Relaxed structures from a DFT study of the etch step (*Si)(*SiH)2SiH + HF(g) + NH3(g) → (*Si)(*SiH)2SiF + H2(g) + NH3(g) (HF replacing H, with NH3 as the proton's relay) on Si(110), with one H on each top Si atom

They can include metastable forms, forms that only their symmetry keeps from distorting, and reference structures, such as a clean host or a free molecule. Many lattices were held, and may come from another functional. Learned potentials proposed many of the starting structures, and made any amorphous part.

A slab (1 F, 28 H, 1 N and 60 Si atoms), relaxed in r2SCAN+rVV10 with the first 24 atoms held:
90
Lattice="11.531 0 0 0 10.8715 0 0 0 27.5" pbc="T T F"
H 0 0.874 6
H 3.844 0.874 6
H 7.687 0.874 6
H 1.922 3.203 6
H 5.766 3.203 6
H 9.609 3.203 6
H 0 6.309 6
H 3.844 6.309 6
H 7.687 6.309 6
H 1.922 8.639 6
H 5.766 8.639 6
H 9.609 8.639 6
Si 0 0 7.214
Si 3.844 0 7.214
Si 7.687 0 7.214
Si 1.922 4.077 7.214
Si 5.766 4.077 7.214
Si 9.609 4.077 7.214
Si 0 5.436 7.214
Si 3.844 5.436 7.214
Si 7.687 5.436 7.214
Si 1.922 9.513 7.214
Si 5.766 9.513 7.214
Si 9.609 9.513 7.214
Si 0.001 1.359 9.126
Si 3.844 1.359 9.126
Si 7.687 1.359 9.126
Si 1.922 2.717 9.127
Si 5.765 2.717 9.123
Si 9.61 2.716 9.125
Si 0.001 6.797 9.125
Si 3.843 6.796 9.126
Si 7.688 6.797 9.125
Si 1.923 8.154 9.127
Si 5.765 8.154 9.126
Si 9.61 8.155 9.127
Si 3.847 0.001 11.045
Si 7.687 0 11.045
Si 1.924 4.079 11.042
Si 5.766 4.079 11.036
Si 9.611 4.08 11.038
Si 0.002 5.437 11.042
Si 3.845 5.437 11.043
Si 7.687 5.435 11.04
Si 1.926 9.513 11.044
Si 5.766 9.511 11.046
Si 9.61 9.514 11.045
Si 0.003 10.87 11.043
Si 0.006 1.362 12.957
Si 3.851 1.365 12.961
Si 7.681 1.368 12.958
Si 1.926 2.721 12.961
Si 5.765 2.737 12.962
Si 9.611 2.713 12.95
Si 0.003 6.8 12.958
Si 3.846 6.784 12.969
Si 7.687 6.787 12.963
Si 5.766 8.148 12.964
Si 1.929 8.151 12.96
Si 9.608 8.15 12.96
Si 9.615 4.093 14.845
Si 1.927 4.088 14.87
Si 5.76 4.088 14.887
Si 0.007 5.43 14.863
Si 3.845 5.435 14.895
Si 7.686 5.426 14.881
Si 1.926 9.522 14.867
Si 5.767 9.516 14.873
Si 9.613 9.524 14.864
Si 0.005 10.863 14.863
Si 3.848 10.864 14.866
Si 7.688 10.861 14.86
H 5.757 3.145 16.042
H 0.001 0.861 16.08
H 3.848 0.859 16.084
H 7.693 0.859 16.081
H 1.909 3.212 16.082
H 9.638 3.21 16.058
H 3.824 6.324 16.09
H 7.724 6.308 16.084
H 11.522 6.295 16.082
H 5.772 8.649 16.09
H 1.924 8.655 16.084
H 9.61 8.659 16.083
H 8.347 3.601 17.755
F 5.746 5.262 17.831
H 6.432 4.589 18.044
H 7.147 2.565 18.128
N 7.522 3.484 18.337
H 7.829 3.478 19.304

A slab (1 F, 28 H, 1 N and 60 Si atoms), relaxed in r2SCAN+rVV10 with the first 24 atoms held:
90
Lattice="11.531 0 0 0 10.8715 0 0 0 27.5" pbc="T T F"
H 0 0.874 6
H 3.844 0.874 6
H 7.687 0.874 6
H 1.922 3.203 6
H 5.766 3.203 6
H 9.609 3.203 6
H 0 6.309 6
H 3.844 6.309 6
H 7.687 6.309 6
H 1.922 8.639 6
H 5.766 8.639 6
H 9.609 8.639 6
Si 0 0 7.214
Si 3.844 0 7.214
Si 7.687 0 7.214
Si 1.922 4.077 7.214
Si 5.766 4.077 7.214
Si 9.609 4.077 7.214
Si 0 5.436 7.214
Si 3.844 5.436 7.214
Si 7.687 5.436 7.214
Si 1.922 9.513 7.214
Si 5.766 9.513 7.214
Si 9.609 9.513 7.214
Si -0.001 1.358 9.126
Si 3.844 1.358 9.128
Si 7.686 1.358 9.128
Si 1.921 2.715 9.125
Si 5.765 2.716 9.124
Si 9.609 2.715 9.125
Si 0 6.798 9.126
Si 3.843 6.799 9.123
Si 7.687 6.799 9.123
Si 1.922 8.156 9.127
Si 5.765 8.156 9.127
Si 9.608 8.156 9.127
Si 1.92 4.077 11.04
Si 5.764 4.081 11.037
Si 9.608 4.077 11.039
Si -0.001 5.435 11.04
Si 3.842 5.434 11.033
Si 7.686 5.434 11.033
Si 1.924 9.516 11.046
Si 5.764 9.512 11.048
Si 9.603 9.515 11.046
Si 11.529 10.869 11.044
Si 3.846 0.005 11.052
Si 7.681 0.005 11.051
Si 3.853 1.373 12.968
Si 7.673 1.373 12.967
Si 11.528 1.36 12.957
Si 1.92 2.714 12.956
Si 9.605 2.716 12.955
Si 5.763 2.759 12.98
Si 3.844 6.783 12.954
Si 7.681 6.781 12.955
Si 11.529 6.795 12.957
Si 1.922 8.148 12.958
Si 5.763 8.146 12.964
Si 9.603 8.146 12.958
Si 1.912 4.081 14.862
Si 5.76 4.121 14.925
Si 9.611 4.081 14.862
Si 3.82 5.439 14.885
Si 7.701 5.439 14.889
Si 11.527 5.426 14.862
Si 1.922 9.521 14.861
Si 5.763 9.522 14.868
Si 9.604 9.52 14.861
Si 3.841 10.866 14.871
Si 7.685 10.865 14.869
Si 11.528 10.859 14.861
H 3.834 0.853 16.092
H 7.695 0.853 16.09
H 11.527 0.854 16.079
F 5.755 3.01 16.109
H 1.904 3.211 16.078
H 9.624 3.207 16.074
H 11.527 6.294 16.08
H 3.724 6.366 16.052
H 7.791 6.369 16.053
H 5.764 8.65 16.085
H 1.918 8.655 16.081
H 9.608 8.655 16.08
N 5.765 5.369 17.752
H 5.474 6.331 17.893
H 7.411 2.823 18.079
H 6.665 5.255 18.204
H 5.109 4.777 18.252
H 7.891 2.886 18.645

A slab (1 F, 28 H, 1 N and 60 Si atoms), relaxed in r2SCAN+rVV10 with the first 24 atoms held:
90
Lattice="11.531 0 0 0 10.8715 0 0 0 27.5" pbc="T T F"
H 0 0.874 6
H 3.844 0.874 6
H 7.687 0.874 6
H 1.922 3.203 6
H 5.766 3.203 6
H 9.609 3.203 6
H 0 6.309 6
H 3.844 6.309 6
H 7.687 6.309 6
H 1.922 8.639 6
H 5.766 8.639 6
H 9.609 8.639 6
Si 0 0 7.214
Si 3.844 0 7.214
Si 7.687 0 7.214
Si 1.922 4.077 7.214
Si 5.766 4.077 7.214
Si 9.609 4.077 7.214
Si 0 5.436 7.214
Si 3.844 5.436 7.214
Si 7.687 5.436 7.214
Si 1.922 9.513 7.214
Si 5.766 9.513 7.214
Si 9.609 9.513 7.214
Si 0 1.359 9.126
Si 3.844 1.359 9.126
Si 7.687 1.359 9.126
Si 1.922 2.717 9.126
Si 5.765 2.716 9.122
Si 9.609 2.716 9.125
Si 0 6.797 9.125
Si 3.843 6.797 9.126
Si 7.688 6.797 9.125
Si 1.922 8.154 9.126
Si 5.765 8.154 9.126
Si 9.609 8.154 9.127
Si 3.844 0 11.045
Si 7.685 -0.001 11.044
Si 1.922 4.078 11.042
Si 5.764 4.079 11.034
Si 9.609 4.079 11.039
Si 0 5.436 11.042
Si 3.843 5.437 11.042
Si 7.686 5.435 11.04
Si 1.923 9.512 11.044
Si 5.764 9.511 11.046
Si 9.607 9.513 11.045
Si 0 10.869 11.043
Si 0.003 1.361 12.957
Si 3.847 1.365 12.96
Si 7.678 1.367 12.957
Si 1.923 2.721 12.961
Si 5.762 2.736 12.957
Si 9.608 2.712 12.951
Si 0 6.797 12.959
Si 3.843 6.785 12.969
Si 7.684 6.786 12.964
Si 5.763 8.148 12.965
Si 9.605 8.149 12.96
Si 1.925 8.15 12.96
Si 9.609 4.092 14.848
Si 1.924 4.087 14.871
Si 5.755 4.086 14.881
Si 0.003 5.428 14.865
Si 3.841 5.434 14.894
Si 7.68 5.424 14.882
Si 1.923 9.521 14.865
Si 5.763 9.517 14.874
Si 9.609 9.522 14.865
Si 0 10.862 14.863
Si 3.844 10.864 14.865
Si 7.684 10.861 14.86
H 5.75 3.139 16.033
H 0 0.86 16.079
H 3.842 0.86 16.083
H 7.69 0.86 16.08
H 1.908 3.21 16.082
H 9.63 3.208 16.061
H 3.824 6.322 16.089
H 7.715 6.305 16.086
H 11.52 6.296 16.082
H 1.922 8.655 16.083
H 5.769 8.654 16.093
H 9.605 8.658 16.085
H 8.152 3.332 17.619
F 5.739 5.226 17.832
H 6.386 4.515 18.041
H 6.942 2.45 18.263
N 7.413 3.347 18.317
H 7.855 3.407 19.228

A slab (1 F, 28 H, 1 N and 60 Si atoms), relaxed in r2SCAN+rVV10 with the first 24 atoms held:
90
Lattice="11.531 0 0 0 10.8715 0 0 0 27.5" pbc="T T F"
H 0 0.874 6
H 3.844 0.874 6
H 7.687 0.874 6
H 1.922 3.203 6
H 5.766 3.203 6
H 9.609 3.203 6
H 0 6.309 6
H 3.844 6.309 6
H 7.687 6.309 6
H 1.922 8.639 6
H 5.766 8.639 6
H 9.609 8.639 6
Si 0 0 7.214
Si 3.844 0 7.214
Si 7.687 0 7.214
Si 1.922 4.077 7.214
Si 5.766 4.077 7.214
Si 9.609 4.077 7.214
Si 0 5.436 7.214
Si 3.844 5.436 7.214
Si 7.687 5.436 7.214
Si 1.922 9.513 7.214
Si 5.766 9.513 7.214
Si 9.609 9.513 7.214
Si 0 1.361 9.126
Si 3.844 1.359 9.125
Si 7.687 1.361 9.122
Si 1.923 2.718 9.127
Si 5.765 2.718 9.124
Si 9.609 2.719 9.126
Si 0.001 6.795 9.125
Si 3.844 6.796 9.126
Si 7.686 6.796 9.127
Si 1.922 8.152 9.126
Si 5.765 8.154 9.128
Si 9.609 8.151 9.125
Si 1.924 4.079 11.043
Si 5.764 4.078 11.041
Si 9.608 4.082 11.042
Si 0.002 5.435 11.042
Si 3.846 5.44 11.046
Si 7.684 5.438 11.047
Si 1.921 9.512 11.042
Si 5.764 9.512 11.048
Si 9.609 9.511 11.041
Si 0 10.87 11.041
Si 3.843 10.87 11.041
Si 7.686 10.868 11.033
Si 7.687 1.351 12.948
Si 9.607 2.71 12.95
Si 3.842 1.349 12.962
Si 0.002 1.358 12.958
Si 1.924 2.714 12.956
Si 5.763 2.707 12.951
Si 0.002 6.796 12.958
Si 3.849 6.806 12.963
Si 7.678 6.804 12.964
Si 9.61 8.149 12.957
Si 1.922 8.157 12.963
Si 5.765 8.179 12.988
Si 3.841 0.007 14.891
Si 1.92 4.082 14.865
Si 5.757 4.081 14.852
Si 9.606 4.084 14.852
Si 3.839 5.428 14.864
Si 7.681 5.422 14.864
Si 11.529 5.424 14.864
Si 1.928 9.526 14.87
Si 5.767 9.545 14.916
Si 9.613 9.519 14.859
Si 0.002 10.86 14.864
Si 7.699 10.867 14.861
H 7.77 0.903 16.04
H 3.799 0.905 16.079
H 11.524 0.861 16.078
H 1.916 3.215 16.082
H 5.747 3.204 16.065
H 9.608 3.212 16.073
H 3.848 6.288 16.087
H 7.683 6.276 16.092
H 11.518 6.286 16.086
H 5.777 8.649 16.108
H 1.916 8.65 16.082
H 9.61 8.652 16.077
H 7.728 2.711 17.541
F 5.849 0.284 17.831
H 6.367 1.092 18.034
N 7.219 2.401 18.364
H 6.631 3.174 18.66
H 7.9 2.238 19.098

A slab (1 F, 28 H, 1 N and 60 Si atoms), relaxed in r2SCAN+rVV10 with the first 24 atoms held:
90
Lattice="11.531 0 0 0 10.8715 0 0 0 27.5" pbc="T T F"
H 0 0.874 6
H 3.844 0.874 6
H 7.687 0.874 6
H 1.922 3.203 6
H 5.766 3.203 6
H 9.609 3.203 6
H 0 6.309 6
H 3.844 6.309 6
H 7.687 6.309 6
H 1.922 8.639 6
H 5.766 8.639 6
H 9.609 8.639 6
Si 0 0 7.214
Si 3.844 0 7.214
Si 7.687 0 7.214
Si 1.922 4.077 7.214
Si 5.766 4.077 7.214
Si 9.609 4.077 7.214
Si 0 5.436 7.214
Si 3.844 5.436 7.214
Si 7.687 5.436 7.214
Si 1.922 9.513 7.214
Si 5.766 9.513 7.214
Si 9.609 9.513 7.214
Si 0 1.36 9.126
Si 3.843 1.36 9.126
Si 7.688 1.36 9.126
Si 1.922 2.718 9.126
Si 5.766 2.717 9.122
Si 9.609 2.718 9.127
Si 0 6.795 9.125
Si 3.843 6.796 9.125
Si 7.688 6.796 9.126
Si 1.921 8.153 9.126
Si 5.766 8.154 9.126
Si 9.61 8.152 9.125
Si 0 -0.001 11.042
Si 3.842 -0.001 11.042
Si 1.922 4.078 11.044
Si 5.766 4.079 11.034
Si 9.609 4.079 11.044
Si 0.001 5.436 11.044
Si 3.844 5.437 11.043
Si 7.687 5.437 11.043
Si 1.921 9.513 11.042
Si 5.765 9.514 11.044
Si 9.609 9.512 11.041
Si 7.688 10.87 11.042
Si 5.765 2.712 12.941
Si 0 1.358 12.96
Si 3.843 1.355 12.961
Si 7.687 1.355 12.96
Si 1.922 2.714 12.959
Si 9.608 2.714 12.958
Si 0.001 6.798 12.96
Si 3.845 6.8 12.96
Si 7.686 6.802 12.959
Si 1.923 8.158 12.964
Si 5.765 8.161 12.968
Si 9.61 8.157 12.961
Si 5.766 4.067 14.849
Si 3.845 0.005 14.883
Si 1.919 4.08 14.868
Si 9.61 4.083 14.865
Si 0 5.426 14.865
Si 3.846 5.413 14.855
Si 7.683 5.417 14.854
Si 1.926 9.529 14.87
Si 5.763 9.531 14.876
Si 9.607 9.526 14.869
Si 0 10.864 14.869
Si 7.686 10.87 14.877
H 5.769 3.18 16.048
H 3.849 0.88 16.093
H 7.686 0.873 16.087
H 11.529 0.867 16.08
H 1.923 3.213 16.086
H 9.605 3.218 16.084
H 3.852 6.282 16.077
H 7.674 6.279 16.08
H 11.529 6.295 16.082
H 1.921 8.652 16.082
H 5.764 8.654 16.087
H 9.609 8.651 16.081
H 6.421 5.128 17.998
H 4.803 5.295 18.101
F 5.319 2.244 18.321
H 5.427 3.211 18.397
N 5.599 4.809 18.502
H 5.693 5.123 19.462

A slab (1 F, 28 H, 1 N and 60 Si atoms), relaxed in r2SCAN+rVV10 with the first 24 atoms held:
90
Lattice="11.531 0 0 0 10.8715 0 0 0 27.5" pbc="T T F"
H 0 0.874 6
H 3.844 0.874 6
H 7.687 0.874 6
H 1.922 3.203 6
H 5.766 3.203 6
H 9.609 3.203 6
H 0 6.309 6
H 3.844 6.309 6
H 7.687 6.309 6
H 1.922 8.639 6
H 5.766 8.639 6
H 9.609 8.639 6
Si 0 0 7.214
Si 3.844 0 7.214
Si 7.687 0 7.214
Si 1.922 4.077 7.214
Si 5.766 4.077 7.214
Si 9.609 4.077 7.214
Si 0 5.436 7.214
Si 3.844 5.436 7.214
Si 7.687 5.436 7.214
Si 1.922 9.513 7.214
Si 5.766 9.513 7.214
Si 9.609 9.513 7.214
Si 0 1.359 9.126
Si 3.845 1.359 9.126
Si 7.687 1.36 9.126
Si 1.922 2.716 9.124
Si 5.766 2.717 9.124
Si 9.609 2.717 9.126
Si 0 6.797 9.125
Si 3.843 6.797 9.124
Si 7.687 6.796 9.126
Si 1.922 8.155 9.127
Si 5.766 8.154 9.126
Si 9.608 8.154 9.126
Si 3.848 0 11.044
Si 7.687 0.002 11.046
Si 1.923 4.08 11.037
Si 5.767 4.079 11.04
Si 9.609 4.079 11.042
Si 0 5.436 11.042
Si 3.846 5.436 11.038
Si 7.687 5.437 11.043
Si 1.924 9.515 11.044
Si 5.768 9.511 11.046
Si 9.608 9.513 11.044
Si -0.001 10.87 11.042
Si 1.924 2.711 12.947
Si 3.855 1.367 12.958
Si 7.683 1.366 12.963
Si 11.529 1.361 12.957
Si 5.769 2.739 12.969
Si 9.609 2.721 12.961
Si 0 6.799 12.959
Si 3.847 6.79 12.959
Si 7.687 6.785 12.968
Si 1.926 8.151 12.96
Si 5.769 8.15 12.964
Si 9.606 8.151 12.961
Si 1.921 4.091 14.841
Si 5.772 4.094 14.894
Si 9.606 4.088 14.87
Si 3.845 5.431 14.876
Si 7.69 5.438 14.895
Si 11.528 5.427 14.863
Si 1.923 9.525 14.864
Si 5.768 9.517 14.874
Si 9.609 9.522 14.867
Si 0 10.864 14.863
Si 3.847 10.863 14.862
Si 7.688 10.864 14.868
H 0.003 0.861 16.081
H 3.84 0.864 16.08
H 7.692 0.86 16.086
H 1.907 3.208 16.055
H 5.763 3.164 16.061
H 9.624 3.212 16.081
H 0.016 6.292 16.083
H 3.801 6.313 16.078
H 7.72 6.331 16.086
H 5.762 8.647 16.089
H 1.925 8.66 16.084
H 9.613 8.655 16.084
H 3.38 3.487 17.58
F 5.806 5.385 17.788
H 5.067 4.783 18.032
N 3.901 3.782 18.402
H 4.285 2.944 18.827
H 3.233 4.175 19.056
